Relaxed structures: amorphous Ge33As27Te32.8Se7.2

A learned potential made each cell by melting and quenching, and set its density. DFT then relaxed only the atoms.

A cell of the glass (As22Ge27Se6Te27), relaxed in r2SCAN-D3:
82
Lattice="13.5341 0 0 0 13.5341 0 0 0 13.5341" pbc="T T T"
As 2.176 10.29 0.198
As 6.069 10.576 0.208
As 4.231 8.973 0.589
Se 9.851 2.991 0.657
Ge 12.853 8.348 0.828
Ge 0.664 3.106 0.869
Ge 9.748 11.706 0.854
Se 3.356 5.213 1.146
Ge 9.398 5.428 1.179
Te 12.135 12.956 1.241
Te 3.626 0.342 1.296
Ge 7.411 2.297 1.464
Ge 11.952 2.098 1.724
As 12.816 6.034 1.751
Te 6.815 5.009 1.949
Ge 8.417 0.117 2.431
Se 10.777 6.109 3.044
As 4.109 8.965 3.045
Te 0.676 9.377 3.001
Ge 3.052 6.656 3.078
Se 6.442 12.448 3.126
Te 6.703 8.386 3.27
Te 1.151 3.331 3.634
Te 10.164 10.209 3.576
As 0.659 6.753 3.741
Te 4.991 2.026 3.836
Te 1.66 12.893 3.811
Ge 11.354 12.662 3.876
Ge 7.652 10.663 4.206
Te 11.977 2.403 4.349
Ge 5.955 4.346 4.439
Te 9.316 0.876 4.882
Ge 2.608 1.559 5.216
Te 4.073 5.86 5.363
Ge 13.386 9.944 5.54
As 13.259 12.403 5.504
As 7.958 4.358 5.868
As 11.471 8.405 5.982
Te 4.982 11.346 6.423
As 7.465 2.035 6.545
As 7.578 11.331 6.596
Te 1.926 9.083 6.797
Se 12.509 6.597 7.171
Te 8.084 8.901 7.591
Te 10.814 3.438 7.797
Te 6.81 5.604 7.824
Te 1.15 3.4 8.014
Ge 10.648 9.59 8.006
Te 10.786 12.214 8.034
Ge 12.649 1.533 8.304
Te 4.9 2.212 8.276
Te 1.93 12.896 8.458
As 8.792 2.012 8.604
Ge 0.404 7.825 8.671
Ge 4.379 11.973 8.857
Ge 2.601 1.7 9.427
As 6.026 0.203 9.498
Ge 1.288 5.645 9.593
Ge 7.581 3.928 9.875
As 11.693 8.641 10.097
As 4.024 9.954 10.268
Te 10.075 4.981 10.411
Ge 8.363 10.547 10.392
Te 3.694 5.91 10.615
Ge 11.304 12.546 10.597
Te 12.47 1.302 11.012
As 12.681 10.611 11.255
Ge 6.241 9.688 11.44
Ge 5.132 0.931 11.675
As 9.74 8.826 11.709
As 2.754 11.501 11.689
As 3.018 2.268 11.779
Te 0.046 5.023 11.865
Te 6.44 7.028 11.871
Te 9.044 12.811 11.954
Ge 8.983 6.542 12.218
Se 6.825 2.339 12.615
As 1.062 8.417 12.611
Ge 2.232 6.243 12.786
As 4.642 12.409 12.946
As 1.549 0.873 13.236
Ge 11.272 9.991 13.258

A cell of the glass (As22Ge27Se6Te27), relaxed in r2SCAN-D3:
82
Lattice="13.5341 0 0 0 13.5341 0 0 0 13.5341" pbc="T T T"
Te 2.155 4 0.242
Ge 3.34 7.419 0.524
As 2.351 10.996 0.539
Se 9.582 9.413 0.622
As 3.323 13.241 0.639
Se 6.987 12.535 0.747
As 8.95 0.354 0.795
As 4.441 5.202 0.767
As 7.427 6.507 0.911
Te 11.685 5.903 0.984
Ge 10.709 3.296 1.111
As 4.256 9.593 1.448
Ge 7.638 2.333 1.519
Ge 9.56 7.318 1.821
As 1.349 7.633 1.911
As 12.769 9.803 1.94
Te 12.883 1.664 2.024
Ge 1.876 0.672 2.487
Ge 0.83 3.848 2.554
Se 11.423 11.731 2.591
As 5.511 1.876 2.697
Ge 1.391 10.703 2.757
Ge 7.415 11.144 2.831
As 8.326 4.255 2.945
Te 6.295 7.489 3.078
As 4.494 5.497 3.242
As 2.865 8.866 3.422
Ge 0.154 6.14 3.533
Ge 12.242 8.378 3.93
Te 2.687 2.727 4.051
As 6.158 3.834 4.067
Te 5.07 11.672 4.249
As 9.92 2.763 4.279
Te 9.694 8.067 4.288
As 1.458 12.578 4.285
Te 8.71 13.085 4.292
Ge 6.282 0.395 4.542
Ge 12.59 12.216 4.602
Se 11.344 4.709 4.824
Te 1.43 5.606 5.849
As 11.495 0.548 5.853
Te 12.847 9.943 5.946
As 0.17 1.641 6.274
Ge 12.991 3.991 6.422
Ge 8.763 2.946 6.523
Te 4.729 7.404 6.501
Ge 6.593 1.625 6.745
Te 8.281 5.489 6.709
Te 4.641 3.157 7.54
Ge 5.888 5.432 7.711
As 11.664 7.207 7.815
Te 3.431 12.247 7.758
Te 10.878 12.673 7.982
Ge 0.762 12.431 8.377
Ge 12.108 4.856 8.561
Te 7.879 9.49 8.597
Te 7.262 13.454 8.644
As 0.646 1.434 8.656
Te 0.32 8.169 8.828
Ge 5.314 8.393 8.926
Te 10.063 3.096 8.98
Ge 11.876 1.095 9.384
Ge 10.082 8.274 9.424
Ge 4.875 13.107 9.717
Se 5.879 6.216 9.947
Ge 3.101 10.052 9.927
Te 0.183 4.486 10.524
Te 10.944 10.346 10.729
Te 3.831 1.644 10.887
Te 1.067 11.862 11.034
Ge 8.012 10.623 11.093
Ge 0.089 7.072 11.225
Te 9.699 6.635 11.437
Te 2.707 7.516 11.521
Te 5.009 11.149 11.501
Se 11.891 0.756 11.745
As 8.567 1.268 12.039
As 10.521 2.73 12.096
As 1.904 0.566 12.278
Ge 11.68 8.254 12.633
Ge 7.962 8.399 12.645
Te 7.039 3.318 12.715

A cell of the glass (As22Ge27Se6Te27), relaxed in r2SCAN-D3:
82
Lattice="13.5341 0 0 0 13.5341 0 0 0 13.5341" pbc="T T T"
As 13.329 12.307 0.061
Se 7.855 12.456 0.079
Ge 2.985 3.41 0.258
As 1.102 4.998 0.306
As 5.615 8.538 0.411
As 3.83 11.82 0.462
As 4.901 4.511 1.429
Se 1.94 1.629 1.568
As 7.811 8.642 1.619
Ge 8.813 6.324 1.845
Ge 7.874 0.605 2.041
Te 11.499 7.128 2.046
Te 0.713 10.962 2.057
As 8.974 2.911 2.16
As 1.349 6.289 2.362
Se 5.495 0.955 2.613
Te 11.448 2.255 2.59
Te 4.205 8.5 2.632
As 4.779 12.183 2.761
Ge 11.899 9.837 2.963
Ge 3.683 5.835 3.114
Te 8.968 12.483 3.697
As 6.742 8.657 3.878
Te 0.407 4.841 4.327
Te 6.864 6.145 4.548
As 2.993 12.345 4.545
Ge 12.122 6.677 4.592
Te 0.041 8.855 4.899
As 2.441 1.223 5.005
As 4.665 2.269 4.994
Ge 10.965 1.294 5.122
Te 9.573 9.192 5.298
Te 12.804 12.592 5.333
Te 8.517 3.119 5.358
Ge 4.392 6.446 5.534
As 10.029 6.675 5.863
Ge 8.635 0.323 5.976
Ge 6.12 0.548 6.094
Te 4.815 11.835 6.322
Ge 11.93 10.252 6.646
Te 12.273 3.145 6.773
Te 4.496 4.217 7.068
As 1.499 3.452 7.385
As 2.324 1.087 7.545
Ge 0.262 13.237 7.687
Te 5.668 8.301 7.841
Ge 8.829 2.985 8.004
Te 8.552 11.222 7.959
Te 1.255 10.856 8.059
Ge 10.004 7.094 8.383
As 3.085 7.951 8.365
Te 6.489 1.541 8.651
Se 8.513 5.229 8.919
Ge 11.146 2.333 8.999
Ge 3.562 5.667 9.293
Ge 8.331 8.892 9.412
Te 11.97 13.443 9.575
Te 12.403 7.376 9.68
Ge 11.978 10.173 9.824
Ge 7.629 12.87 9.764
Te 1.3 4.329 9.862
As 11.855 4.044 10.498
Ge 5.889 8.707 10.486
Ge 2.345 11.039 10.504
As 3.251 8.708 10.623
Se 5.632 11.886 10.659
Te 5.802 5.886 10.922
Te 2.262 0.84 11.068
Ge 4.011 2.873 11.486
As 8.066 2.246 11.554
Te 9.788 9.654 11.581
As 9.078 0.021 11.74
Te 0.217 10.181 12.017
Ge 11.405 7.552 12.27
Te 11.939 2.569 12.585
Te 9.106 5.914 12.673
Se 2.381 6.7 12.718
Ge 5.58 13.078 12.739
As 5.982 1.951 12.851
Ge 9.515 3.323 13.25
Ge 4.716 6.294 13.307
Ge 2.019 13.439 13.462

A cell of the glass (As22Ge27Se6Te26), relaxed in r2SCAN-D3:
81
Lattice="13.466 0 0 0 13.466 0 0 0 13.466" pbc="T T T"
Ge 8.628 4.351 0.344
Te 7.457 8.021 0.538
Ge 1.412 9.105 0.631
Ge 11.984 12.466 0.581
As 3.059 12.632 0.837
As 11.506 6.614 0.975
Ge 9.991 8.963 1.24
Te 9.491 11.909 1.495
Ge 5.412 13.014 1.641
Se 3.092 2.98 1.931
Ge 3.566 8.732 1.973
Ge 13.022 0.427 2.319
As 7.072 1.305 2.285
Se 13.166 9.649 2.321
Ge 2.069 0.841 2.367
As 8.454 4.407 2.835
Te 11.223 2.204 2.873
As 6.116 5.211 3.05
Ge 5.209 2.832 3.103
As 12.217 5.779 3.138
Te 2.084 6.703 3.135
As 2.865 10.791 3.296
Se 9.414 8.551 3.663
Ge 9.888 6.245 3.806
Te 5.456 11.248 3.757
As 13.29 7.889 3.968
Se 12.979 12.716 4.508
Ge 1.799 0.55 4.924
Ge 11.798 1.303 5.302
As 4.205 2.242 5.29
As 7.897 1.915 5.492
Ge 1.824 10.031 5.637
Te 6.297 5.727 5.695
Ge 2.628 6.341 5.818
Te 0.569 2.52 6.102
Te 10.271 5.327 6.263
Ge 5.325 12.352 6.284
Te 3.921 8.518 6.445
Ge 4.063 4.397 6.528
Ge 8.091 4.036 6.72
Te 9.061 11.897 6.653
As 5.878 1.3 6.816
Ge 9.788 0.937 6.875
Te 2.702 12.377 6.899
Te 0.342 6.188 7.049
Te 11.295 8.828 7.583
Ge 0.463 8.817 7.727
Se 7.434 9.113 7.934
Ge 5.978 10.963 8.327
Te 12.43 12.941 8.638
Ge 10.635 11.07 8.67
Te 4.048 3.892 9.001
As 6.225 7.348 9.107
Ge 10.319 1.054 9.401
Te 11.435 3.485 9.384
Te 7.822 3.849 9.354
Te 6.9 12.989 9.709
As 0.53 2.872 9.816
As 2.712 6.766 9.758
As 4.078 10.348 9.831
As 8.335 6.346 10.098
As 1.11 8.703 10.174
Ge 1.021 5.185 10.686
Te 12.546 7.15 10.865
As 1.642 13.292 10.909
Te 9.835 10.244 11.034
As 5.571 8.751 11.059
Ge 4.928 12.247 11.25
As 3.729 7.325 11.965
As 0.545 1.709 12.066
As 3.571 0.578 12.175
Ge 8.772 12.403 12.316
Te 11.457 0.999 12.396
Ge 7.439 6.003 12.431
Te 4.998 5.071 12.641
Te 0.53 11.282 12.662
Se 1.351 4.983 13.09
Te 11.165 4.346 13.174
Te 7.322 2.115 13.264
Ge 0.172 7.064 13.313
Te 6.337 11.266 13.311

A cell of the glass (As22Ge27Se6Te27), relaxed in r2SCAN-D3:
82
Lattice="13.5341 0 0 0 13.5341 0 0 0 13.5341" pbc="T T T"
As 2.104 2.491 0.362
Te 8.073 10.583 0.371
As 9.738 8.501 0.69
As 13.359 8.693 1.141
As 11.441 10.225 1.138
As 3.796 4.157 1.227
Ge 11.793 1.042 1.323
Te 2.52 6.562 1.435
As 1.097 10.782 1.5
Se 8.052 3.966 1.695
As 6.099 2.814 2.307
Te 0.341 2.643 2.36
Ge 4.415 11.709 2.367
As 2.914 9.795 2.751
Te 6.006 7.137 3.233
Te 3.87 0.53 3.323
Te 10.84 6.539 3.337
As 6.484 11.007 3.548
Ge 11.576 10.485 3.593
Se 7.393 13.269 3.586
Ge 1.237 0.283 3.75
Ge 8.914 4.822 3.798
Ge 3.493 6.799 3.862
Te 11.734 13.149 3.88
As 13.397 9.038 4.479
Te 3.191 4.243 4.6
Ge 5.811 3.674 4.679
As 9.447 10.078 4.758
Ge 9.271 12.558 4.881
Te 9.644 2.667 4.961
As 1.893 10.41 5.023
As 7.095 5.754 5.155
Te 13.071 4.269 5.767
Ge 11.592 6.447 5.862
Ge 2.968 8.292 5.878
Te 5.361 11.346 5.922
Te 1.129 1.184 6.336
Te 5.754 1.789 6.495
As 12.572 8.524 6.722
As 5.123 8.892 6.911
Ge 10.604 9.983 6.908
Ge 1.927 4.005 7.096
Se 9.718 5.971 7.218
Te 9.255 13.385 7.381
Ge 10.459 3.603 7.47
As 11.585 12.161 7.581
Ge 3.074 13.349 7.607
Te 1.669 6.939 7.797
Te 5.371 5.724 8.062
Te 1.601 11.04 8.194
Se 9.002 9.285 8.522
Ge 5.882 3.133 8.746
Ge 3.838 9.934 8.798
Te 8.413 3.29 9.536
Te 12.56 1.77 9.619
Ge 3.448 6.318 9.711
Se 12.296 5.471 9.752
As 12.033 11.279 9.84
Ge 7.968 5.921 9.893
Te 5.762 11.435 9.851
Te 2.745 0.821 10.145
Ge 5.354 0.988 10.083
Ge 9.932 10.234 10.524
As 2.902 3.994 10.653
As 3.655 8.545 10.806
As 6.084 8.908 11.01
Ge 10.303 5.957 11.078
Ge 11.83 13.335 11.142
Ge 12.738 3.741 11.332
Ge 8.312 11.919 11.497
Ge 10.726 8.294 11.936
Te 13.374 8.521 12.042
Se 9.72 0.25 12.11
Te 6.531 5.977 12.331
Ge 4.725 4.1 12.422
As 1.301 4.411 12.502
Ge 1.691 11.093 12.546
Te 5.807 1.731 12.619
Te 10.807 4.145 12.992
Te 0.066 13.395 13.105
Te 4.67 11.857 13.217
As 5.747 9.409 13.399

A cell of the glass (As22Ge26Se5Te26), relaxed in r2SCAN-D3:
79
Lattice="13.3579 0 0 0 13.3579 0 0 0 13.3579" pbc="T T T"
Te 7.141 5.509 0.131
Te 6.977 11.053 0.749
Te 3.363 5.83 1.249
Ge 0.438 3.147 1.68
As 9.742 3.71 1.854
Te 13.354 0.588 2.014
Te 11.782 7.863 2.106
Ge 3.5 11.857 2.224
Se 3.828 2.151 2.309
As 7.348 6.959 2.255
Ge 12.543 10.347 2.337
As 11.935 4.539 2.438
As 2.512 9.578 2.637
Te 10.378 11.719 2.82
Ge 2.414 4.02 3.048
Te 5.949 12.372 2.996
Ge 2.359 0.508 3.103
Ge 5.061 6.457 3.062
As 9.148 1.806 3.394
Ge 8.499 5.135 3.455
Te 4.513 8.86 4.198
As 0.83 10.54 4.225
As 7.273 3.162 4.339
As 1.07 6.719 4.515
Ge 11.293 8.193 4.598
Ge 11.774 4.063 4.854
Ge 10.121 10.347 4.976
As 4.595 5.167 5.19
As 10.516 1.992 5.469
Te 10.064 6.005 5.509
Te 1.608 1.07 5.565
Ge 3.151 7.073 5.697
As 0.104 8.656 5.703
Te 7.702 10.263 5.812
As 3.954 2.059 6.077
Te 0.274 5.018 6.456
Te 6.619 6.239 6.464
As 8.395 2.921 6.553
Te 3.931 11.366 6.629
Te 7.528 0.337 6.722
Te 11.553 11.446 6.856
Ge 4.899 0.258 7.424
As 8.71 8.811 7.74
As 3.706 3.608 8
As 3.332 7.96 8.033
Ge 5.587 7.144 8.717
Ge 12.447 3.348 8.854
As 10.139 10.498 8.865
As 6.053 3.572 8.954
Ge 6.679 9.389 9.137
Ge 4.054 10.321 9.074
As 0.506 1.277 9.171
Se 10.322 2.156 9.36
Te 1.574 6.707 9.52
Ge 2.719 2.114 9.696
Te 1.092 11.116 9.684
As 4.199 0.163 9.809
Te 8.945 5.649 9.829
Te 7.781 12.818 10.106
As 11.1 8.709 10.367
Ge 6.117 1.511 10.483
Ge 0.248 8.782 10.477
Te 5.123 5.343 10.587
Ge 10.818 13.315 10.736
Te 12.596 4.786 11.24
Ge 9.901 3.696 11.337
As 13.234 0.824 11.477
Te 7.333 8.992 11.625
Se 2.879 3.01 11.923
Ge 9.083 6.96 12.172
Ge 1.214 12.187 12.154
Te 10.678 10.41 12.336
Ge 0.589 2.957 12.552
Ge 7.757 13.173 12.734
Se 6.356 1.757 12.847
Se 0.767 8.512 12.777
Te 3.709 12.035 12.948
Te 10.177 0.622 13.286
Ge 13.095 10.593 13.307
